Relaxed crystal structures

MgZn2O3 (Imm2), relaxed in r2SCAN+rVV10:
{"group": "Imm2", "cell": {"a": 3.223, "b": 9.637, "c": 4.522}, "sites": [["Mg", "2a", 0, 0, 0], ["Zn", "4d", 0, 0.3333, 0.9962], ["O", "2b", 0, 0.5, 0.7443], ["O", "4d", 0, 0.1656, 0.7481]]}

CaZn2O3 (Imm2), relaxed in r2SCAN+rVV10:
{"group": "Imm2", "cell": {"a": 3.417, "b": 10.387, "c": 4.464}, "sites": [["Ca", "2a", 0, 0, 0], ["Zn", "4d", 0, 0.3285, 1.0048], ["O", "2b", 0, 0.5, 0.8141], ["O", "4d", 0, 0.1821, 0.7303]]}

CdZn2O3 (Imm2), relaxed in r2SCAN+rVV10:
{"group": "Imm2", "cell": {"a": 3.296, "b": 10.007, "c": 4.719}, "sites": [["Cd", "2a", 0, 0, 0], ["Zn", "4d", 0, 0.33, 0.0074], ["O", "2b", 0, 0.5, 0.8031], ["O", "4d", 0, 0.1805, 0.7369]]}

SrZn2O3 (Immm), relaxed in r2SCAN+rVV10:
{"group": "Immm", "cell": {"a": 3.304, "b": 4.245, "c": 10.41}, "sites": [["Sr", "2a", 0, 0, 0], ["Zn", "4i", 0, 0, 0.312], ["O", "2c", 0.5, 0.5, 0], ["O", "4j", 0.5, 0, 0.1981]]}

CaZn2O3 (Immm), relaxed in r2SCAN+rVV10:
{"group": "Immm", "cell": {"a": 3.138, "b": 4.214, "c": 10.304}, "sites": [["Ca", "2a", 0, 0, 0], ["Zn", "4i", 0, 0, 0.3127], ["O", "2c", 0.5, 0.5, 0], ["O", "4j", 0.5, 0, 0.1865]]}

CaZn2O3 (Imm2), relaxed in r2SCAN:
{"group": "Imm2", "cell": {"a": 3.407, "b": 10.306, "c": 4.568}, "sites": [["Ca", "2a", 0, 0, 0], ["Zn", "4d", 0, 0.3287, 0.0024], ["O", "2b", 0, 0.5, 0.8084], ["O", "4d", 0, 0.1822, 0.7283]]}

MgCd2O3 (Imm2), relaxed in r2SCAN+rVV10:
{"group": "Imm2", "cell": {"a": 3.404, "b": 10.364, "c": 4.928}, "sites": [["Mg", "2a", 0, 0, 0], ["Cd", "4d", 0, 0.3364, 0.9927], ["O", "2b", 0, 0.5, 0.709], ["O", "4d", 0, 0.1541, 0.7709]]}

CaCd2O3 (Imm2), relaxed in r2SCAN+rVV10:
{"group": "Imm2", "cell": {"a": 3.666, "b": 10.914, "c": 4.943}, "sites": [["Ca", "2a", 0, 0, 0], ["Cd", "4d", 0, 0.3323, 0.9958], ["O", "2b", 0, 0.5, 0.7524], ["O", "4d", 0, 0.1679, 0.7418]]}

Mg2ZnO3 (Imm2), relaxed in r2SCAN+rVV10:
{"group": "Imm2", "cell": {"a": 3.226, "b": 9.65, "c": 4.526}, "sites": [["Zn", "2a", 0, 0, 0], ["Mg", "4d", 0, 0.3337, 0.0042], ["O", "2b", 0, 0.5, 0.7546], ["O", "4d", 0, 0.1681, 0.7511]]}
